Relaxed point defects in Ni31Si12 (P321)

Each is one defect in a periodic cell, named by the atoms that it adds and removes. Nearby atoms may have rearranged, and its site needn't be the most stable one. Unless it was free, the lattice is the bulk crystal's, which may come from another functional.

One interstitial S atom (Ni62SSi24), relaxed in r2SCAN with the lattice free:
87
Lattice="-3.2746 -5.7204 0.001 -9.8685 -5.6946 -0.1809 -20.4076 -10.9975 -25.1528" pbc="T T T"
Ni -27.328 -18.402 -24.465
Ni -29.802 -18.435 -24.232
Ni -26.192 -16.209 -24.202
Ni -22.728 -14.794 -24.14
Ni -25.098 -14.414 -22.973
Ni -28.392 -16.606 -22.944
Ni -22.074 -12.637 -22.907
Si -30.667 -20.26 -22.824
Si -24.069 -16.463 -22.712
Si -27.4 -18.366 -21.991
Ni -26.161 -16.303 -21.702
Ni -22.966 -14.672 -21.677
Ni -19.92 -12.636 -21.533
Ni -25.036 -14.168 -20.397
Ni -20.987 -14.593 -20.304
Ni -23.907 -16.339 -20.185
Ni -22.839 -12.673 -20.027
Ni -18.265 -11.356 -19.96
Si -26.066 -16.021 -19.484
S -20.778 -12.643 -19.456
Si -22.339 -15.36 -18.625
Si -18.039 -13.074 -18.376
Ni -24.546 -15.271 -17.892
Ni -20.23 -14.217 -17.93
Ni -19.766 -11.613 -17.732
Ni -22.638 -13.333 -17.591
Ni -17.216 -11.11 -17.542
Ni -25.04 -17.237 -16.295
Ni -22.062 -15.33 -16.316
Ni -18.444 -13.215 -16.206
Si -16.364 -9.563 -15.945
Si -19.697 -11.445 -15.244
Ni -20.699 -13.493 -15.109
Si -13.102 -7.634 -15.109
Ni -17.43 -11.279 -14.955
Ni -14.374 -9.54 -14.897
Ni -22.174 -15.135 -13.798
Ni -18.448 -13.115 -13.715
Ni -15.256 -11.727 -13.646
Ni -16.438 -9.512 -13.465
Si -20.846 -13.403 -12.723
Si -17.459 -11.374 -12.622
Si -14.332 -9.419 -12.576
Ni -19.767 -11.378 -12.31
Ni -13.18 -7.571 -11.784
Ni -21.537 -15.262 -11.446
Ni -18.952 -13.601 -11.393
Ni -15.521 -10.967 -11.342
Ni -17.61 -11.58 -10.243
Ni -14.114 -9.329 -10.192
Ni -11.234 -7.429 -10.151
Si -16.528 -9.437 -9.817
Si -9.948 -5.632 -9.819
Si -13.256 -7.519 -9.218
Ni -18.98 -13.249 -8.912
Ni -15.346 -11.117 -8.846
Ni -12.026 -9.614 -8.784
Ni -17.416 -11.769 -7.659
Ni -14.133 -8.954 -7.615
Ni -11.622 -7.494 -7.565
Ni -10 -5.594 -7.537
Ni -6.736 -3.7 -7.204
Si -15.429 -11.29 -6.441
Si -12.283 -9.469 -6.381
Si -8.984 -7.414 -6.322
Ni -16.634 -13.185 -5.562
Ni -13.37 -11.291 -5.209
Ni -10.901 -7.934 -5.208
Ni -7.638 -5.12 -5.163
Ni -5.119 -3.673 -5.112
Ni -12.534 -9.342 -3.986
Ni -8.877 -7.261 -3.915
Ni -5.633 -5.767 -3.848
Si -10.118 -9.359 -3.554
Si -13.427 -11.242 -2.919
Si -6.838 -7.461 -2.942
Ni -11.051 -7.552 -2.639
Ni -7.951 -5.304 -2.573
Ni -4.872 -3.739 -2.527
Ni -8.668 -7.337 -1.412
Ni -5.904 -5.928 -1.368
Ni -2.778 -3.322 -1.329
Ni -10.181 -9.327 -0.991
Ni -3.598 -5.518 -0.411
Si -7.903 -5.539 -0.171
Si -4.755 -3.5 -0.148
Si -1.495 -1.776 -0.083
